Relaxed structures: P42/ncm AuI(001) on Fd-3m Si(100)

4 cells of AuI(001) on 5 of Si(100), with [010] along [01-3]; the film is strained by +0.4% and +0.4% in the plane and −0.1% along its normal. The learned potential PET-MAD placed the film on the substrate, for up to three pairs of terminations. DFT then relaxed up to 6 Å on each side of the interface, with the rest of the substrate held and the rest of the film rigid, and the same atoms of each slab alone.

The interface (24 Au, 10 H, 24 I and 85 Si atoms), relaxed in r2SCAN+rVV10:
143
Lattice="3.8403 7.6806 0 -7.6806 3.8403 0 0 0 57.6" pbc="T T F"
H -1.918 1.659 6.957
H -5.758 5.5 6.957
H -1.918 5.5 6.957
H 1.923 5.5 6.957
H -1.918 9.34 6.957
H -5.766 3.691 8.107
H -1.926 3.691 8.107
H -5.766 7.531 8.107
H -1.926 7.531 8.107
H 1.915 7.531 8.107
Si -1.92 2.223 8.331
Si -5.761 6.063 8.331
Si -1.92 6.063 8.331
Si 1.92 6.063 8.331
Si -1.92 9.904 8.331
Si -0.001 1.895 9.622
Si -3.842 5.736 9.622
Si -0.001 5.736 9.622
Si -3.842 9.576 9.622
Si -0.001 9.576 9.622
Si -3.84 3.818 10.979
Si 0 3.818 10.979
Si -3.84 7.658 10.979
Si 0 7.658 10.979
Si -3.84 11.498 10.979
Si -5.761 3.842 12.335
Si -1.921 3.842 12.335
Si 1.92 3.842 12.335
Si -1.921 7.683 12.335
Si 1.92 7.683 12.335
Si -1.92 1.92 13.689
Si -5.76 5.76 13.689
Si -1.92 5.76 13.689
Si 1.92 5.76 13.689
Si -1.92 9.601 13.689
Si -3.84 1.92 15.047
Si 0 1.92 15.047
Si -3.84 5.76 15.047
Si 0 5.76 15.047
Si -3.84 9.601 15.047
Si 0 0 16.405
Si -3.84 3.84 16.405
Si 0 3.84 16.405
Si -3.84 7.681 16.405
Si 0 7.681 16.405
Si -5.76 3.84 17.763
Si -1.92 3.84 17.763
Si 1.92 3.84 17.763
Si -1.92 7.681 17.763
Si 1.92 7.681 17.763
Si -1.92 1.92 19.12
Si -5.76 5.76 19.12
Si -1.92 5.76 19.12
Si 1.92 5.76 19.12
Si -1.92 9.601 19.12
Si -3.84 1.92 20.478
Si 0 1.92 20.478
Si -3.84 5.76 20.478
Si 0 5.76 20.478
Si -3.84 9.601 20.478
Si 0 0 21.836
Si -3.84 3.84 21.836
Si 0 3.84 21.836
Si -3.84 7.681 21.836
Si 0 7.681 21.836
Si -5.76 3.84 23.194
Si -1.92 3.84 23.194
Si 1.92 3.84 23.194
Si -1.92 7.681 23.194
Si 1.92 7.681 23.194
Si -1.92 1.92 24.551
Si -5.76 5.76 24.551
Si -1.92 5.76 24.551
Si 1.92 5.76 24.551
Si -1.92 9.601 24.551
Si 0.008 1.854 25.903
Si -3.836 1.993 25.887
Si -0.006 5.701 25.897
Si -3.844 5.837 25.905
Si -3.845 9.589 25.965
Si -0.005 7.692 27.131
Si -0.02 3.746 27.269
Si -3.818 3.941 27.253
Si -3.849 7.691 27.388
Si -3.838 11.501 27.354
Si -1.929 3.849 28.64
Si -1.823 7.628 28.628
Si 1.831 7.783 28.612
Si -5.702 3.957 28.685
Si -5.805 7.54 28.74
Si 0.978 5.757 29.403
Si -1.027 9.631 29.58
Si -2.533 1.968 29.948
Si -1.275 5.74 29.901
Si -6.466 5.696 30.121
I -4.255 5.734 31.956
I -2.612 9.558 32.001
I -0.533 3.774 32.513
I 1.457 7.628 32.461
Au -4.976 6.992 34.229
Au -2.019 8.209 34.237
Au -4.08 4.326 34.261
Au -2.998 1.554 34.419
Au -1.108 5.426 34.431
Au 1.881 5.961 34.44
Au -3.005 10.857 34.357
Au -0.066 2.113 34.475
I -3.464 3.062 36.506
I -1.542 6.945 36.517
I -5.445 8.235 36.538
I 0.286 0.62 36.623
I -0.627 3.721 39.315
I -4.467 5.641 39.315
I 1.293 7.561 39.315
I -2.547 9.481 39.315
Au -2.069 3.246 41.455
Au 0.811 4.204 41.458
Au -5.91 5.166 41.455
Au -3.03 6.124 41.458
Au -0.149 7.087 41.455
Au 2.731 8.044 41.458
Au -3.99 9.007 41.455
Au -1.11 9.964 41.458
I 0.333 0.843 43.597
I -3.507 2.763 43.597
I 2.253 4.683 43.597
I -1.587 6.604 43.597
I -0.632 3.724 46.312
I -4.473 5.644 46.312
I 1.288 7.564 46.312
I -2.552 9.484 46.312
Au -0.149 2.286 48.468
Au -3.989 4.206 48.468
Au -1.114 5.167 48.468
Au 1.771 6.126 48.468
Au -4.954 7.087 48.468
Au -2.069 8.046 48.468
Au 0.806 9.008 48.468
Au -3.034 10.928 48.468
I 0.326 0.846 50.625
I -3.514 2.766 50.625
I 2.246 4.686 50.625
I -1.594 6.607 50.625

The strained slab of P42/ncm AuI(001) alone (24 Au and 24 I atoms), relaxed in r2SCAN+rVV10:
48
Lattice="3.8403 7.6806 0 -7.6806 3.8403 0 0 0 32" pbc="T T F"
I -0.657 3.748 6.851
I -4.498 5.668 6.851
I 1.263 7.588 6.851
I -2.578 9.508 6.851
Au -0.176 2.312 8.998
Au -4.017 4.233 8.998
Au -1.134 5.184 8.998
Au 1.744 6.153 8.998
Au -4.974 7.104 8.998
Au -2.096 8.073 8.998
Au 0.787 9.025 8.998
Au -3.054 10.945 8.998
I 0.307 0.869 11.135
I -3.534 2.789 11.135
I 2.227 4.709 11.135
I -1.614 6.63 11.135
I -0.646 3.757 13.85
I -4.486 5.678 13.85
I 1.274 7.598 13.85
I -2.566 9.518 13.85
Au -2.089 3.283 15.99
Au 0.791 4.24 15.993
Au -5.929 5.203 15.99
Au -3.049 6.16 15.993
Au -0.168 7.123 15.99
Au 2.711 8.081 15.993
Au -4.009 9.043 15.99
Au -1.129 10.001 15.993
I 0.313 0.88 18.131
I -3.527 2.8 18.131
I 2.234 4.72 18.131
I -1.607 6.64 18.131
I -0.652 3.76 20.847
I -4.492 5.68 20.847
I 1.269 7.601 20.847
I -2.572 9.521 20.847
Au -0.168 2.322 23.002
Au -4.008 4.242 23.002
Au -1.133 5.204 23.002
Au 1.752 6.163 23.002
Au -4.974 7.124 23.002
Au -2.088 8.083 23.002
Au 0.787 9.044 23.002
Au -3.054 10.964 23.002
I 0.307 0.883 25.16
I -3.533 2.803 25.16
I 2.227 4.723 25.16
I -1.613 6.643 25.16
